Relaxed structures from a DFT study of these cases:
- the reaction Al(Me2amd)* + F* + H(Me2amd)(g) → Al(Me2amd)2* + HF(g) (Me2amd = N,N'-dimethylacetamidinate) at the added Al atom (originally bonded to 5 F) on α-AlF3(01-12) with one added AlF3 unit
- the reaction Al(Me2amd)2* + F* → AlF(Me2amd)2(g) (Me2amd = N,N'-dimethylacetamidinate) at the added Al atom (originally bonded to 5 F) on α-AlF3(01-12) with one added AlF3 unit
- the reaction Al* + 3 F* → AlF3(g) at the added Al atom (originally bonded to 5 F) on α-AlF3(01-12) with one added AlF3 unit
- the reaction Al* + 3 F* + 2 H(Me2amd)(g) → AlF(Me2amd)2(g) + 2 HF(g) (Me2amd = N,N'-dimethylacetamidinate) at the added Al atom (originally bonded to 5 F) on α-AlF3(01-12) with one added AlF3 unit
- the etch reaction AlF3(s) + 2 H(Me2amd)(g) → AlF(Me2amd)2(g) + 2 HF(g) (Me2amd = N,N'-dimethylacetamidinate) of bulk AlF3 (R-3c)
- the added Al atom (originally bonded to 5 F) carrying 1 Me2amd (the surface has 1 F fewer; Me2amd = N,N'-dimethylacetamidinate) on α-AlF3(01-12) with one added AlF3 unit
- the added Al atom (originally bonded to 5 F) carrying 2 Me2amd (the surface has 2 F fewer; Me2amd = N,N'-dimethylacetamidinate) on α-AlF3(01-12) with one added AlF3 unit

They can include metastable forms and reference structures, such as a clean host or a free molecule. Learned potentials proposed many of the starting structures, and made any amorphous part.

A slab (Al49C8F145H18N4), relaxed in r2SCAN+rVV10 with the first 56 atoms held:
224
Lattice="13.872 0 0 0.5614 13.8607 0 0 0 32.5" pbc="T T F"
F 6.68 0.451 6
F 13.616 0.451 6.001
F 3.353 3.916 6
F 10.285 3.914 6.001
F 6.958 7.379 6.001
F 13.898 7.383 6
F 3.633 10.847 6
F 10.57 10.849 6.001
F 1.965 0.369 7.363
F 8.901 0.369 7.363
F 3.991 1.794 7.396
F 10.927 1.794 7.397
F 5.574 3.834 7.363
F 12.509 3.834 7.362
F 0.663 5.26 7.395
F 7.6 5.259 7.396
F 2.246 7.3 7.363
F 9.181 7.299 7.362
F 4.272 8.725 7.396
F 11.207 8.725 7.395
F 5.854 10.765 7.363
F 12.791 10.765 7.363
F 0.944 12.19 7.396
F 7.88 12.19 7.396
Al 0.153 0.141 7.579
Al 7.089 0.141 7.579
Al 3.762 3.606 7.579
Al 10.697 3.606 7.58
Al 0.434 7.072 7.579
Al 7.37 7.071 7.579
Al 4.042 10.536 7.579
Al 10.978 10.537 7.579
Al 3.605 0.18 7.966
Al 10.541 0.18 7.967
Al 0.277 3.646 7.966
Al 7.214 3.645 7.967
Al 3.886 7.111 7.966
Al 10.822 7.111 7.965
Al 0.559 10.576 7.966
Al 7.494 10.576 7.966
F 6.93 1.913 8.076
F 13.866 1.913 8.076
F 2.002 3.298 8.083
F 8.938 3.297 8.086
F 3.603 5.378 8.076
F 10.539 5.378 8.075
F 5.611 6.763 8.085
F 12.546 6.763 8.082
F 7.211 8.843 8.075
F 14.147 8.843 8.077
F 2.283 10.227 8.084
F 9.219 10.228 8.083
F 3.883 12.308 8.076
F 10.819 12.308 8.077
F 5.891 13.693 8.084
F 12.827 13.693 8.084
F 11.075 3.341 9.414
F 0.81 6.809 9.419
F 7.75 6.809 9.423
F 4.426 10.251 9.41
F 11.354 10.271 9.426
F 1.077 13.748 9.448
F 8.044 13.727 9.415
F 4.113 3.368 9.487
F 3.28 0.625 9.597
F 10.24 0.604 9.619
F 6.899 4.07 9.614
F 13.857 4.071 9.612
F 3.572 7.509 9.621
F 10.501 7.543 9.612
F 7.182 11.002 9.615
F 14.111 10.991 9.615
F 5.47 0.593 10.831
F 4.566 12.396 10.821
F 12.4 0.601 10.921
F 0.667 2.011 10.924
F 7.624 2.013 10.877
F 9.058 4.068 10.856
F 11.202 5.493 10.873
F 5.734 7.527 10.871
F 12.663 7.543 10.872
F 0.945 8.947 10.876
F 7.88 8.952 10.886
F 2.409 10.983 10.868
F 9.346 10.998 10.887
F 11.495 12.413 10.889
F 2.144 4.07 10.96
F 4.273 5.471 10.98
Al 7.217 0.281 11.124
Al 10.809 3.748 11.125
Al 0.546 7.211 11.132
Al 7.482 7.208 11.137
Al 4.161 10.667 11.115
Al 11.101 10.676 11.14
Al 0.282 0.27 11.202
Al 3.751 0.269 11.29
Al 3.886 3.731 11.287
Al 7.351 3.745 11.35
Al 0.414 3.753 11.337
Al 10.953 7.218 11.347
Al 7.632 10.681 11.349
Al 10.687 0.287 11.356
Al 4.019 7.203 11.358
Al 0.695 10.67 11.351
F 3.503 1.999 11.644
F 10.422 2.05 11.613
F 5.627 3.388 11.623
F 12.521 3.433 11.584
F 7.104 5.512 11.615
F 14.016 5.526 11.593
F 2.259 6.902 11.623
F 9.2 6.897 11.616
F 3.776 8.976 11.601
F 10.702 8.981 11.618
F 12.812 10.345 11.62
F 5.878 10.358 11.613
F 7.384 12.444 11.615
F 14.317 12.415 11.616
F 2.578 13.775 11.586
F 9.489 13.816 11.612
F 10.465 4.224 12.848
F 13.884 0.645 12.946
F 6.897 0.747 12.868
F 7.172 7.689 12.875
F 14.092 7.688 12.87
F 3.852 11.14 12.851
F 10.797 11.144 12.884
F 0.786 3.539 13.032
F 4.792 13.778 12.977
F 11.058 0.017 13.077
F 7.736 3.476 13.075
F 3.692 4.093 13.054
F 11.334 6.949 13.074
F 4.429 6.987 13.072
F 1.078 10.377 13.078
F 8.017 10.417 13.079
F 2.182 0.662 14.215
F 12.626 4.206 14.248
F 9.07 0.634 14.417
F 4.288 2.069 14.407
F 11.234 2.169 14.434
F 7.87 5.624 14.381
F 2.387 7.62 14.391
F 9.323 7.58 14.44
F 4.574 9.08 14.405
F 11.465 9.086 14.421
F 6.006 11.051 14.432
F 1.253 12.498 14.4
F 8.154 12.547 14.435
Al 7.328 0.427 14.506
Al 10.92 3.904 14.481
F 0.92 5.655 14.479
Al 0.646 7.383 14.511
Al 7.578 7.352 14.519
Al 4.265 10.801 14.488
Al 11.197 10.824 14.531
F 12.945 11.03 14.489
F 5.764 4.072 14.573
Al 0.443 0.4 14.688
Al 3.884 0.369 14.695
Al 0.476 3.882 14.818
Al 10.85 0.41 14.909
Al 4.014 3.809 14.934
Al 7.515 3.882 14.917
Al 4.153 7.334 14.885
Al 11.088 7.335 14.914
Al 0.854 10.811 14.916
Al 7.771 10.797 14.913
F 0.14 2.126 14.954
F 2.224 3.569 15.039
F 5.672 0.081 15.083
F 12.605 0.056 15.091
F 9.31 3.547 15.056
F 10.779 5.536 15.139
F 3.817 5.591 15.081
F 5.963 7.036 15.122
F 12.888 7.063 15.1
F 7.456 9.004 15.135
F 2.662 10.472 15.11
F 9.566 10.496 15.114
F 4.119 12.467 15.057
F 11.058 12.462 15.142
F 7.227 2.053 15.152
F 0.529 9.011 15.162
F 1.01 0.312 16.397
F 3.474 0.679 16.375
F 13.88 4.197 16.407
F 10.536 0.811 16.501
F 7.415 4.343 16.523
F 10.812 7.75 16.506
F 3.849 7.777 16.476
F 0.627 11.189 16.537
F 7.467 11.213 16.505
H 5.507 1.706 16.689
N 4.103 3.325 16.833
H 2.856 5.495 17.038
C 5.169 2.468 17.38
H 6.02 3.106 17.614
C 2.992 3.435 17.584
H 5.386 12.318 17.558
Al 2.24 0.581 17.704
H 4.265 10.952 17.704
C 2.471 4.822 17.794
H 1.392 4.891 17.87
N 2.416 2.41 18.238
C 4.61 11.879 18.184
H 4.835 1.966 18.288
N 3.541 12.832 18.365
H 13.542 12.867 18.528
H 2.914 5.166 18.737
H 1.489 10.673 18.704
H 0.491 3.126 18.826
C 2.386 12.546 18.981
N 1.595 13.613 18.976
H 5.084 11.597 19.129
H 13.044 0.652 19.158
C 14.048 13.522 19.245
C 1.428 2.784 19.273
C 2.013 11.208 19.503
H 2.89 10.631 19.788
H 1.227 1.915 19.892
H 1.817 3.575 19.914
H 1.333 11.293 20.349
H 13.844 13.155 20.256

A slab (Al49C8F145H18N4), relaxed in r2SCAN+rVV10 with the first 56 atoms held:
224
Lattice="13.872 0 0 0.5614 13.8607 0 0 0 32.5" pbc="T T F"
F 6.68 0.451 6
F 13.616 0.451 6.001
F 3.353 3.916 6
F 10.285 3.914 6.001
F 6.958 7.379 6.001
F 13.898 7.383 6
F 3.633 10.847 6
F 10.57 10.849 6.001
F 1.965 0.369 7.363
F 8.901 0.369 7.363
F 3.991 1.794 7.396
F 10.927 1.794 7.397
F 5.574 3.834 7.363
F 12.509 3.834 7.362
F 0.663 5.26 7.395
F 7.6 5.259 7.396
F 2.246 7.3 7.363
F 9.181 7.299 7.362
F 4.272 8.725 7.396
F 11.207 8.725 7.395
F 5.854 10.765 7.363
F 12.791 10.765 7.363
F 0.944 12.19 7.396
F 7.88 12.19 7.396
Al 0.153 0.141 7.579
Al 7.089 0.141 7.579
Al 3.762 3.606 7.579
Al 10.697 3.606 7.58
Al 0.434 7.072 7.579
Al 7.37 7.071 7.579
Al 4.042 10.536 7.579
Al 10.978 10.537 7.579
Al 3.605 0.18 7.966
Al 10.541 0.18 7.967
Al 0.277 3.646 7.966
Al 7.214 3.645 7.967
Al 3.886 7.111 7.966
Al 10.822 7.111 7.965
Al 0.559 10.576 7.966
Al 7.494 10.576 7.966
F 6.93 1.913 8.076
F 13.866 1.913 8.076
F 2.002 3.298 8.083
F 8.938 3.297 8.086
F 3.603 5.378 8.076
F 10.539 5.378 8.075
F 5.611 6.763 8.085
F 12.546 6.763 8.082
F 7.211 8.843 8.075
F 14.147 8.843 8.077
F 2.283 10.227 8.084
F 9.219 10.228 8.083
F 3.883 12.308 8.076
F 10.819 12.308 8.077
F 5.891 13.693 8.084
F 12.827 13.693 8.084
F 11.079 3.348 9.424
F 0.807 6.815 9.417
F 7.752 6.81 9.423
F 4.42 10.252 9.414
F 11.35 10.274 9.426
F 8.038 13.73 9.419
F 1.081 13.754 9.439
F 4.116 3.358 9.465
F 3.286 0.611 9.602
F 10.23 0.61 9.616
F 13.865 4.039 9.624
F 6.924 4.073 9.617
F 3.565 7.52 9.616
F 10.505 7.543 9.613
F 7.177 11.001 9.616
F 14.109 10.974 9.617
F 5.467 0.591 10.845
F 4.56 12.388 10.828
F 12.393 0.599 10.902
F 7.63 2.013 10.877
F 9.084 4.086 10.89
F 4.277 5.471 10.933
F 11.215 5.499 10.886
F 5.732 7.527 10.859
F 12.663 7.562 10.889
F 0.938 8.933 10.907
F 7.878 8.956 10.889
F 2.399 10.971 10.879
F 9.338 11.005 10.886
F 11.487 12.419 10.885
F 0.677 2.014 10.99
F 2.136 4.059 10.974
Al 7.211 0.284 11.132
Al 10.827 3.753 11.141
Al 0.544 7.204 11.134
Al 7.478 7.209 11.136
Al 4.155 10.662 11.122
Al 11.09 10.683 11.138
Al 0.277 0.259 11.179
Al 3.897 3.725 11.237
Al 3.751 0.257 11.311
Al 10.676 0.293 11.349
Al 4.019 7.199 11.347
Al 10.949 7.227 11.347
Al 7.369 3.745 11.357
Al 0.416 3.759 11.377
Al 0.686 10.658 11.356
Al 7.623 10.684 11.351
F 3.505 1.999 11.623
F 10.423 2.057 11.616
F 5.636 3.386 11.602
F 12.532 3.418 11.602
F 7.105 5.511 11.619
F 13.992 5.528 11.554
F 2.259 6.883 11.611
F 9.197 6.9 11.614
F 3.77 8.97 11.601
F 10.689 8.99 11.616
F 12.799 10.346 11.622
F 5.871 10.355 11.619
F 7.378 12.447 11.617
F 14.311 12.403 11.598
F 2.57 13.767 11.581
F 9.482 13.82 11.613
F 13.847 0.602 12.908
F 6.889 0.749 12.882
F 10.591 4.23 12.898
F 14.102 7.589 12.908
F 7.157 7.696 12.869
F 3.834 11.138 12.862
F 10.786 11.159 12.884
F 3.671 4.13 12.972
F 4.777 13.742 12.997
F 11.016 0.018 13.074
F 7.83 3.465 13.056
F 0.681 3.712 13.126
F 4.43 6.99 13.059
F 11.323 6.971 13.073
F 1.049 10.336 13.085
F 8.008 10.433 13.084
F 2.166 0.619 14.195
F 4.3 2.045 14.235
F 5.823 4.163 14.268
F 1.231 12.452 14.342
F 11.206 2.17 14.397
F 7.914 5.651 14.377
F 2.364 7.567 14.367
F 9.304 7.641 14.418
F 4.543 9.084 14.426
F 11.441 9.107 14.421
F 5.984 11.061 14.427
Al 7.279 0.459 14.537
F 9.033 0.651 14.488
Al 7.565 7.367 14.513
Al 4.247 10.816 14.503
Al 11.173 10.842 14.532
F 12.926 11.023 14.503
F 8.106 12.573 14.453
Al 0.425 0.338 14.61
Al 10.906 3.903 14.561
Al 0.633 7.352 14.567
Al 3.869 0.406 14.735
Al 4.113 3.808 14.745
F 0.169 2.072 14.837
F 12.642 4.148 14.804
Al 10.828 0.42 14.9
Al 7.48 3.907 14.888
F 0.89 5.627 14.856
Al 4.141 7.312 14.882
Al 11.048 7.366 14.902
Al 0.836 10.785 14.916
Al 7.744 10.814 14.917
F 12.586 0.042 15.042
F 2.329 3.508 14.976
Al 0.579 3.803 15.012
F 3.827 5.572 15.043
F 7.158 2.097 15.141
F 9.293 3.557 15.115
F 10.719 5.576 15.111
F 5.955 7.038 15.118
F 12.844 7.075 15.099
F 7.428 9.019 15.132
F 2.643 10.477 15.12
F 9.542 10.523 15.119
F 4.11 12.483 15.109
F 5.638 0.122 15.156
F 0.529 8.988 15.193
F 11.041 12.478 15.153
F 0.927 0.22 16.327
F 4.509 3.409 16.333
F 3.384 0.81 16.395
F 10.606 0.849 16.504
F 7.284 4.374 16.474
F 3.8 7.749 16.467
F 10.781 7.765 16.502
F 0.613 11.195 16.531
F 7.435 11.215 16.512
N 0.492 3.577 16.924
H 2.06 5.539 17.016
H 13.221 1.717 17.053
H 12.325 3.213 17.224
C 13.279 2.732 17.448
C 1.66 3.532 17.607
H 5.333 12.595 17.634
Al 2.01 0.603 17.677
H 3.467 4.732 17.738
C 2.387 4.827 17.767
H 4.334 11.141 17.759
N 2.105 2.432 18.196
C 4.585 12.094 18.244
N 3.433 12.952 18.392
H 13.364 2.668 18.534
H 4.177 2.783 18.524
H 13.388 12.77 18.468
H 2.092 5.243 18.737
H 1.596 10.616 18.733
C 2.294 12.573 18.995
N 1.411 13.56 18.952
C 3.272 2.558 19.092
H 5.054 11.856 19.204
C 13.882 13.359 19.248
H 12.823 0.464 19.306
C 2.045 11.212 19.533
H 3.41 1.614 19.624
H 3.11 3.333 19.842
H 2.97 10.731 19.846
H 13.735 12.853 20.207
H 1.343 11.238 20.364

A slab (Al49C8F145H18N4), relaxed in r2SCAN+rVV10 with the first 56 atoms held:
224
Lattice="13.872 0 0 0.5614 13.8607 0 0 0 32.5" pbc="T T F"
F 6.68 0.451 6
F 13.616 0.451 6.001
F 3.353 3.916 6
F 10.285 3.914 6.001
F 6.958 7.379 6.001
F 13.898 7.383 6
F 3.633 10.847 6
F 10.57 10.849 6.001
F 1.965 0.369 7.363
F 8.901 0.369 7.363
F 3.991 1.794 7.396
F 10.927 1.794 7.397
F 5.574 3.834 7.363
F 12.509 3.834 7.362
F 0.663 5.26 7.395
F 7.6 5.259 7.396
F 2.246 7.3 7.363
F 9.181 7.299 7.362
F 4.272 8.725 7.396
F 11.207 8.725 7.395
F 5.854 10.765 7.363
F 12.791 10.765 7.363
F 0.944 12.19 7.396
F 7.88 12.19 7.396
Al 0.153 0.141 7.579
Al 7.089 0.141 7.579
Al 3.762 3.606 7.579
Al 10.697 3.606 7.58
Al 0.434 7.072 7.579
Al 7.37 7.071 7.579
Al 4.042 10.536 7.579
Al 10.978 10.537 7.579
Al 3.605 0.18 7.966
Al 10.541 0.18 7.967
Al 0.277 3.646 7.966
Al 7.214 3.645 7.967
Al 3.886 7.111 7.966
Al 10.822 7.111 7.965
Al 0.559 10.576 7.966
Al 7.494 10.576 7.966
F 6.93 1.913 8.076
F 13.866 1.913 8.076
F 2.002 3.298 8.083
F 8.938 3.297 8.086
F 3.603 5.378 8.076
F 10.539 5.378 8.075
F 5.611 6.763 8.085
F 12.546 6.763 8.082
F 7.211 8.843 8.075
F 14.147 8.843 8.077
F 2.283 10.227 8.084
F 9.219 10.228 8.083
F 3.883 12.308 8.076
F 10.819 12.308 8.077
F 5.891 13.693 8.084
F 12.827 13.693 8.084
F 11.082 3.346 9.423
F 4.134 3.353 9.444
F 0.811 6.802 9.414
F 7.753 6.81 9.425
F 4.42 10.255 9.418
F 11.347 10.272 9.426
F 8.037 13.732 9.416
F 1.067 13.76 9.463
F 3.285 0.618 9.599
F 10.24 0.609 9.618
F 13.85 4.041 9.621
F 6.912 4.078 9.615
F 3.569 7.532 9.614
F 10.504 7.538 9.614
F 7.177 10.999 9.616
F 14.113 10.975 9.618
F 5.465 0.601 10.836
F 4.566 12.395 10.828
F 12.393 0.6 10.943
F 7.618 2.022 10.876
F 2.139 4.06 10.917
F 9.077 4.083 10.873
F 4.282 5.48 10.907
F 11.214 5.494 10.886
F 5.739 7.533 10.866
F 12.667 7.542 10.881
F 0.941 8.927 10.887
F 7.88 8.956 10.896
F 2.405 10.972 10.882
F 9.336 11 10.889
F 11.483 12.415 10.889
F 0.672 2.008 10.98
Al 7.207 0.286 11.126
Al 10.824 3.749 11.137
Al 0.55 7.197 11.128
Al 7.486 7.212 11.137
Al 4.155 10.671 11.131
Al 11.092 10.679 11.141
Al 0.276 0.257 11.236
Al 3.891 3.734 11.189
Al 3.748 0.265 11.304
Al 7.366 3.752 11.348
Al 4.023 7.209 11.342
Al 10.955 7.222 11.348
Al 10.676 0.29 11.356
Al 0.42 3.743 11.362
Al 0.69 10.655 11.359
Al 7.622 10.688 11.354
F 3.506 2.018 11.609
F 10.418 2.058 11.614
F 5.624 3.409 11.61
F 12.532 3.43 11.62
F 7.107 5.515 11.621
F 14.018 5.514 11.574
F 2.269 6.882 11.61
F 9.202 6.896 11.619
F 3.775 8.975 11.613
F 10.694 8.981 11.616
F 12.8 10.336 11.614
F 5.871 10.358 11.62
F 14.31 12.396 11.613
F 7.373 12.451 11.613
F 2.58 13.769 11.587
F 9.475 13.824 11.603
F 6.887 0.756 12.873
F 3.631 4.186 12.927
F 10.54 4.232 12.881
F 14.101 7.598 12.886
F 7.173 7.686 12.878
F 10.773 11.137 12.883
F 3.849 11.157 12.876
F 13.888 0.61 12.967
F 4.788 13.767 12.988
F 10.99 0.008 13.077
F 7.815 3.483 13.059
F 0.777 3.627 13.091
F 4.443 6.981 13.057
F 11.329 6.971 13.081
F 1.072 10.309 13.069
F 7.988 10.436 13.089
F 2.184 0.67 14.195
F 4.343 2.103 14.163
F 5.816 4.184 14.294
F 2.389 7.573 14.348
F 1.229 12.433 14.306
F 11.206 2.17 14.39
F 7.91 5.651 14.43
F 4.532 9.107 14.438
F 12.92 11.022 14.414
Al 7.281 0.456 14.524
F 9.026 0.651 14.477
Al 10.925 3.895 14.526
Al 0.653 7.342 14.533
Al 7.575 7.377 14.525
F 9.319 7.626 14.454
F 11.454 9.092 14.471
Al 11.182 10.838 14.533
Al 4.233 10.859 14.53
F 5.976 11.071 14.472
F 8.096 12.574 14.45
Al 4.099 3.846 14.622
F 12.674 4.176 14.577
Al 3.858 0.447 14.709
F 0.953 5.609 14.721
Al 0.446 0.314 14.754
Al 10.831 0.408 14.907
F 0.136 2.084 14.926
Al 0.585 3.78 14.943
Al 7.504 3.9 14.885
Al 4.144 7.337 14.867
Al 11.077 7.349 14.915
Al 0.822 10.798 14.903
Al 7.748 10.819 14.928
F 12.556 0.029 15.033
F 2.358 3.454 15.009
F 5.634 0.158 15.134
F 7.158 2.103 15.128
F 9.301 3.569 15.115
F 3.835 5.562 15.058
F 10.748 5.553 15.114
F 5.953 7.046 15.116
F 12.879 7.03 15.102
F 7.431 9.02 15.142
F 2.641 10.505 15.143
F 9.543 10.508 15.101
F 4.122 12.542 15.137
F 0.536 8.969 15.15
F 11.026 12.466 15.164
F 3.497 1.116 16.321
F 4.473 3.379 16.304
F 0.943 0.142 16.35
F 10.561 0.885 16.491
F 7.226 4.301 16.487
F 3.8 7.725 16.465
F 10.824 7.69 16.532
F 0.497 11.122 16.503
F 7.481 11.211 16.529
N 0.353 3.92 16.84
H 12.428 2.842 16.866
H 12.19 4.602 17.104
C 12.843 3.746 17.32
Al 3.292 2.559 17.435
N 2.462 4.285 17.705
C 1.18 4.588 17.671
H 3.316 6.21 18.029
H 4.402 4.854 18.259
H 13.484 5.919 18.336
H 12.82 3.577 18.397
C 3.379 5.192 18.415
H 1.245 6.594 18.377
H 0.333 1.187 18.535
C 0.653 5.691 18.543
H 6.375 2.879 18.577
N 2.357 1.545 18.783
N 4.456 2.168 18.851
H 1.799 13.626 18.99
C 1.153 0.843 19.16
C 5.821 2.285 19.304
H 6.316 1.312 19.387
C 3.489 1.476 19.47
H 3.184 5.194 19.491
H 0.763 5.446 19.603
H 0.897 1.018 20.21
H 5.896 2.789 20.274
H 4.091 13.504 20.532
C 3.656 0.709 20.735
H 4.635 0.87 21.178
H 2.883 0.989 21.452

A slab (Al49C8F145H18N4), relaxed in r2SCAN+rVV10 with the first 56 atoms held:
224
Lattice="13.872 0 0 0.5614 13.8607 0 0 0 32.5" pbc="T T F"
F 6.68 0.451 6
F 13.616 0.451 6.001
F 3.353 3.916 6
F 10.285 3.914 6.001
F 6.958 7.379 6.001
F 13.898 7.383 6
F 3.633 10.847 6
F 10.57 10.849 6.001
F 1.965 0.369 7.363
F 8.901 0.369 7.363
F 3.991 1.794 7.396
F 10.927 1.794 7.397
F 5.574 3.834 7.363
F 12.509 3.834 7.362
F 0.663 5.26 7.395
F 7.6 5.259 7.396
F 2.246 7.3 7.363
F 9.181 7.299 7.362
F 4.272 8.725 7.396
F 11.207 8.725 7.395
F 5.854 10.765 7.363
F 12.791 10.765 7.363
F 0.944 12.19 7.396
F 7.88 12.19 7.396
Al 0.153 0.141 7.579
Al 7.089 0.141 7.579
Al 3.762 3.606 7.579
Al 10.697 3.606 7.58
Al 0.434 7.072 7.579
Al 7.37 7.071 7.579
Al 4.042 10.536 7.579
Al 10.978 10.537 7.579
Al 3.605 0.18 7.966
Al 10.541 0.18 7.967
Al 0.277 3.646 7.966
Al 7.214 3.645 7.967
Al 3.886 7.111 7.966
Al 10.822 7.111 7.965
Al 0.559 10.576 7.966
Al 7.494 10.576 7.966
F 6.93 1.913 8.076
F 13.866 1.913 8.076
F 2.002 3.298 8.083
F 8.938 3.297 8.086
F 3.603 5.378 8.076
F 10.539 5.378 8.075
F 5.611 6.763 8.085
F 12.546 6.763 8.082
F 7.211 8.843 8.075
F 14.147 8.843 8.077
F 2.283 10.227 8.084
F 9.219 10.228 8.083
F 3.883 12.308 8.076
F 10.819 12.308 8.077
F 5.891 13.693 8.084
F 12.827 13.693 8.084
F 11.081 3.346 9.422
F 0.807 6.811 9.417
F 7.753 6.811 9.422
F 4.42 10.253 9.413
F 11.35 10.274 9.426
F 8.038 13.729 9.418
F 1.079 13.751 9.44
F 4.118 3.359 9.466
F 3.284 0.613 9.601
F 10.231 0.61 9.616
F 13.864 4.044 9.624
F 6.92 4.074 9.616
F 3.568 7.519 9.617
F 10.504 7.543 9.612
F 7.177 11.002 9.615
F 14.109 10.978 9.617
F 5.466 0.592 10.843
F 4.56 12.39 10.827
F 12.392 0.598 10.907
F 7.628 2.014 10.874
F 9.083 4.083 10.882
F 4.278 5.472 10.94
F 11.215 5.498 10.882
F 5.735 7.53 10.86
F 12.664 7.554 10.887
F 0.938 8.934 10.899
F 7.879 8.956 10.888
F 2.4 10.973 10.879
F 9.339 11.005 10.887
F 11.487 12.418 10.886
F 0.676 2.012 10.973
F 2.138 4.059 10.962
Al 7.21 0.285 11.131
Al 10.827 3.752 11.137
Al 0.546 7.202 11.133
Al 7.48 7.21 11.137
Al 4.155 10.663 11.122
Al 11.091 10.682 11.139
Al 0.277 0.26 11.181
Al 3.895 3.726 11.24
Al 3.75 0.259 11.307
Al 10.675 0.293 11.35
Al 4.022 7.201 11.349
Al 10.95 7.225 11.346
Al 7.367 3.746 11.354
Al 0.42 3.754 11.375
Al 0.687 10.659 11.357
Al 7.624 10.685 11.351
F 3.505 1.999 11.625
F 10.425 2.057 11.615
F 5.634 3.388 11.605
F 12.534 3.422 11.606
F 7.107 5.513 11.617
F 14.004 5.523 11.572
F 2.262 6.885 11.611
F 9.199 6.9 11.614
F 3.77 8.972 11.601
F 10.692 8.988 11.616
F 12.8 10.346 11.621
F 5.872 10.356 11.618
F 7.377 12.447 11.615
F 14.311 12.406 11.604
F 2.57 13.769 11.582
F 9.481 13.82 11.611
F 13.853 0.62 12.912
F 6.891 0.75 12.88
F 10.578 4.232 12.887
F 14.102 7.607 12.896
F 7.166 7.698 12.871
F 3.835 11.14 12.862
F 10.788 11.153 12.886
F 3.656 4.125 12.978
F 4.778 13.748 12.994
F 11.01 0.017 13.075
F 7.826 3.464 13.052
F 0.719 3.659 13.116
F 4.44 6.995 13.058
F 11.317 6.971 13.075
F 1.049 10.34 13.085
F 8.009 10.435 13.082
F 2.165 0.631 14.2
F 4.31 2.055 14.252
F 5.818 4.177 14.266
F 2.375 7.595 14.345
F 1.231 12.456 14.348
F 11.211 2.166 14.4
F 7.913 5.652 14.368
F 4.551 9.089 14.435
F 11.438 9.103 14.434
F 5.985 11.068 14.418
Al 7.281 0.461 14.536
F 9.033 0.656 14.495
Al 10.915 3.899 14.544
Al 0.65 7.353 14.546
Al 7.562 7.366 14.518
F 9.307 7.634 14.456
Al 4.248 10.82 14.503
Al 11.171 10.841 14.536
F 12.924 11.02 14.507
F 8.112 12.575 14.45
Al 0.416 0.342 14.617
Al 3.874 0.408 14.725
F 12.662 4.15 14.708
Al 4.106 3.824 14.753
F 0.909 5.627 14.797
Al 10.828 0.417 14.903
F 0.146 2.069 14.89
Al 7.478 3.91 14.882
Al 4.138 7.317 14.882
Al 11.059 7.359 14.904
Al 0.836 10.787 14.921
Al 7.742 10.818 14.915
F 12.579 0.027 15.033
F 2.327 3.471 15.015
Al 0.592 3.782 15.001
F 3.791 5.583 15.032
F 5.642 0.12 15.148
F 7.155 2.101 15.137
F 9.298 3.56 15.1
F 10.74 5.565 15.115
F 5.951 7.034 15.121
F 12.86 7.072 15.08
F 7.423 9.021 15.128
F 2.644 10.48 15.117
F 9.54 10.52 15.12
F 4.114 12.487 15.112
F 0.533 8.985 15.189
F 11.033 12.475 15.155
F 0.922 0.254 16.323
F 4.517 3.487 16.344
F 3.411 0.817 16.388
F 10.612 0.848 16.508
F 7.298 4.375 16.471
F 3.792 7.742 16.468
F 10.834 7.732 16.519
F 0.613 11.192 16.535
F 7.429 11.218 16.508
N 0.431 3.855 16.911
H 12.931 5.534 17.004
H 12.23 3.923 17.23
C 13.108 4.544 17.434
Al 1.984 0.906 17.582
C 1.477 3.823 17.779
N 2.241 2.76 17.903
H 4.921 12.473 17.895
H 3.627 11.274 18.057
H 2.79 5.405 18.243
H 12.53 0.274 18.365
H 1.095 5.849 18.409
H 4.049 3.7 18.532
H 13.149 4.647 18.518
C 4.067 12.175 18.503
H 4.04 1.963 18.642
C 1.81 5.051 18.579
N 3.128 13.271 18.56
C 3.422 2.85 18.784
N 0.68 0.439 18.948
H 1.034 11.287 19.041
C 1.922 13.182 19.149
C 13.143 0.605 19.211
H 12.93 1.663 19.372
H 4.452 11.907 19.491
H 1.891 4.856 19.649
H 3.114 2.892 19.832
C 1.425 11.953 19.817
H 12.819 0.063 20.102
H 2.232 11.434 20.332
H 0.623 12.17 20.519
